Relaxed structures: P-6m2 MoP(10-10) on R-3m LaCuO2(01-12)

7 cells of MoP(10-10) on 3 of LaCuO2(01-12), with [2-423] along [20-2-1]; the film is strained by +0.3% and −3.4% in the plane and +1.4% along its normal. The learned potential PET-MAD placed the film on the substrate, for up to three pairs of terminations. DFT then relaxed up to 6 Å on each side of the interface, with the rest of the substrate held and the rest of the film rigid, and the same atoms of each slab alone.

The interface (18 Cu, 18 La, 35 Mo, 36 O and 35 P atoms), relaxed in r2SCAN+rVV10:
142
Lattice="3.8319 6.0539 0 -7.6638 6.0539 0 0 0 43.2" pbc="T T F"
O -3.828 4.649 6.56
O 0.004 4.649 6.56
O -3.828 10.703 6.56
La -5.744 5.849 7.044
La -1.912 5.849 7.044
La 1.919 5.849 7.044
Cu 0.007 2.964 7.136
Cu -3.825 9.018 7.136
Cu 0.007 9.018 7.136
O 0.005 1.242 7.639
O -3.827 7.296 7.639
O 0.005 7.296 7.639
O -5.743 5.856 9.394
O -1.911 5.856 9.394
O 1.921 5.856 9.394
La 0 1.182 10.038
La -3.832 7.236 10.038
La 0 7.236 10.038
Cu -1.912 4.185 10.063
Cu 1.92 4.185 10.063
Cu -1.912 10.239 10.063
O -1.915 2.508 10.708
O -5.747 8.562 10.708
O -1.915 8.562 10.708
O 0 1.064 12.472
O -3.832 7.118 12.472
O 0 7.118 12.472
La -1.916 2.416 13.129
Cu -3.832 5.443 13.129
Cu 0 5.443 13.129
La -5.748 8.47 13.129
La -1.916 8.47 13.129
Cu -3.832 11.497 13.129
O -3.832 3.768 13.787
O 0 3.768 13.787
O -3.832 9.822 13.787
O -1.916 2.276 15.561
O -5.748 8.33 15.561
O -1.916 8.33 15.561
La -3.832 3.628 16.218
La 0 3.628 16.218
Cu -5.748 6.655 16.218
Cu -1.916 6.655 16.218
Cu 1.916 6.655 16.218
La -3.832 9.682 16.218
O -5.748 4.981 16.876
O -1.916 4.981 16.876
O 1.916 4.981 16.876
O -3.836 3.241 18.564
O 0.075 3.277 18.575
O -3.916 9.287 18.598
Cu 0.189 1.507 18.73
Cu -0.106 7.518 18.687
Cu -3.926 7.521 18.874
La 1.897 4.684 19.23
La -1.912 4.375 19.51
La -1.914 10.448 19.488
O -3.759 12.009 19.51
O -0.127 5.966 19.58
O -3.793 5.907 19.665
O -1.83 2.498 21.366
O 1.885 5.476 21.504
O -1.87 8.612 21.501
O -5.776 5.52 21.626
La -0.084 0.842 21.655
La -0.045 7.124 21.66
O -1.902 5.427 21.788
La -3.702 6.84 21.814
Cu -1.805 3.778 22.86
Cu -1.868 10.112 22.885
O -5.868 7.984 22.976
Cu 1.786 4.641 23.13
P 0.004 4.308 24.45
P -2.751 2.614 24.541
P -4.351 5.176 24.505
P -1.631 6.956 24.507
P -5.974 7.862 24.543
P -3.304 9.515 24.527
P 2.767 6.076 24.602
Mo -0.518 2.189 25.584
Mo 2.192 3.937 25.64
Mo -2.153 4.748 25.578
Mo -6.543 5.628 25.584
Mo 0.542 6.507 25.574
Mo -3.797 7.349 25.57
Mo -1.105 9.119 25.597
P 0.293 0.884 27.431
P -1.348 3.477 27.441
P -3.001 6.07 27.437
P -0.249 7.788 27.438
P -1.904 10.401 27.447
P 1.363 5.227 27.464
P -4.624 8.656 27.456
Mo 0.837 3.047 28.387
Mo -3.543 3.907 28.38
Mo -0.822 5.636 28.394
Mo -5.187 6.502 28.395
Mo 1.936 7.374 28.398
Mo -2.439 8.237 28.391
Mo -4.091 10.831 28.392
P -2.72 2.613 30.274
P 0.017 4.343 30.274
P -4.362 5.208 30.274
P 2.754 6.073 30.274
P -1.625 6.938 30.274
P -6.005 7.803 30.274
P -3.267 9.532 30.274
Mo -0.532 2.183 31.224
Mo 2.205 3.913 31.224
Mo -2.175 4.777 31.224
Mo -6.554 5.642 31.224
Mo 0.563 6.507 31.224
Mo -3.817 7.372 31.224
Mo -1.08 9.102 31.224
P 0.288 0.886 33.106
P -1.354 3.48 33.106
P 1.383 5.21 33.106
P -2.996 6.075 33.106
P -0.259 7.805 33.106
P -4.638 8.669 33.106
P -1.901 10.399 33.106
Mo 0.834 3.049 34.055
Mo -3.546 3.914 34.055
Mo -0.809 5.643 34.055
Mo -5.188 6.508 34.055
Mo 1.928 7.373 34.055
Mo -2.451 8.238 34.055
Mo -4.093 10.832 34.055
P -2.726 2.616 35.967
P 0.011 4.346 35.967
P -4.368 5.21 35.967
P 2.748 6.075 35.967
P -1.631 6.94 35.967
P -6.01 7.805 35.967
P -3.273 9.535 35.967
Mo -0.536 2.185 36.715
Mo 2.201 3.914 36.715
Mo -2.178 4.779 36.715
Mo -6.558 5.644 36.715
Mo 0.559 6.509 36.715
Mo -3.821 7.374 36.715
Mo -1.084 9.104 36.715

The strained slab of P-6m2 MoP(10-10) alone (35 Mo and 35 P atoms), relaxed in r2SCAN+rVV10:
70
Lattice="3.8319 6.0539 0 -7.6638 6.0539 0 0 0 25.6" pbc="T T F"
P -2.732 2.633 6.671
P 0.005 4.362 6.671
P -4.375 5.227 6.671
P 2.742 6.092 6.671
P -1.637 6.957 6.671
P -6.017 7.821 6.671
P -3.28 9.551 6.67
Mo -0.542 2.2 7.737
Mo 2.195 3.93 7.737
Mo -2.185 4.794 7.737
Mo -6.564 5.659 7.737
Mo 0.552 6.524 7.737
Mo -3.827 7.389 7.737
Mo -1.09 9.119 7.737
P 0.278 0.903 9.586
P -1.364 3.497 9.586
P 1.373 5.227 9.586
P -3.006 6.092 9.586
P -0.269 7.821 9.586
P -4.648 8.686 9.586
P -1.911 10.416 9.586
Mo 0.826 3.065 10.531
Mo -3.554 3.929 10.531
Mo -0.816 5.659 10.531
Mo -5.196 6.524 10.531
Mo 1.921 7.389 10.531
Mo -2.459 8.254 10.531
Mo -4.101 10.848 10.531
P -2.732 2.632 12.415
P 0.005 4.362 12.415
P -4.374 5.227 12.415
P 2.742 6.091 12.415
P -1.637 6.956 12.415
P -6.016 7.821 12.415
P -3.279 9.551 12.415
Mo -0.544 2.201 13.365
Mo 2.193 3.931 13.365
Mo -2.186 4.796 13.365
Mo -6.566 5.661 13.365
Mo 0.551 6.526 13.365
Mo -3.828 7.391 13.365
Mo -1.091 9.12 13.365
P 0.276 0.905 15.247
P -1.366 3.499 15.247
P 1.371 5.229 15.247
P -3.008 6.094 15.247
P -0.271 7.823 15.247
P -4.65 8.688 15.247
P -1.913 10.418 15.247
Mo 0.822 3.067 16.196
Mo -3.557 3.932 16.196
Mo -0.82 5.662 16.196
Mo -5.2 6.527 16.196
Mo 1.917 7.392 16.196
Mo -2.463 8.257 16.196
Mo -4.105 10.851 16.196
P -2.737 2.635 18.107
P 0 4.364 18.107
P -4.38 5.229 18.107
P 2.737 6.094 18.107
P -1.643 6.959 18.107
P -6.022 7.824 18.107
P -3.285 9.553 18.107
Mo -0.548 2.203 18.855
Mo 2.189 3.933 18.855
Mo -2.19 4.798 18.855
Mo -6.569 5.663 18.855
Mo 0.547 6.528 18.855
Mo -3.832 7.393 18.855
Mo -1.095 9.122 18.855
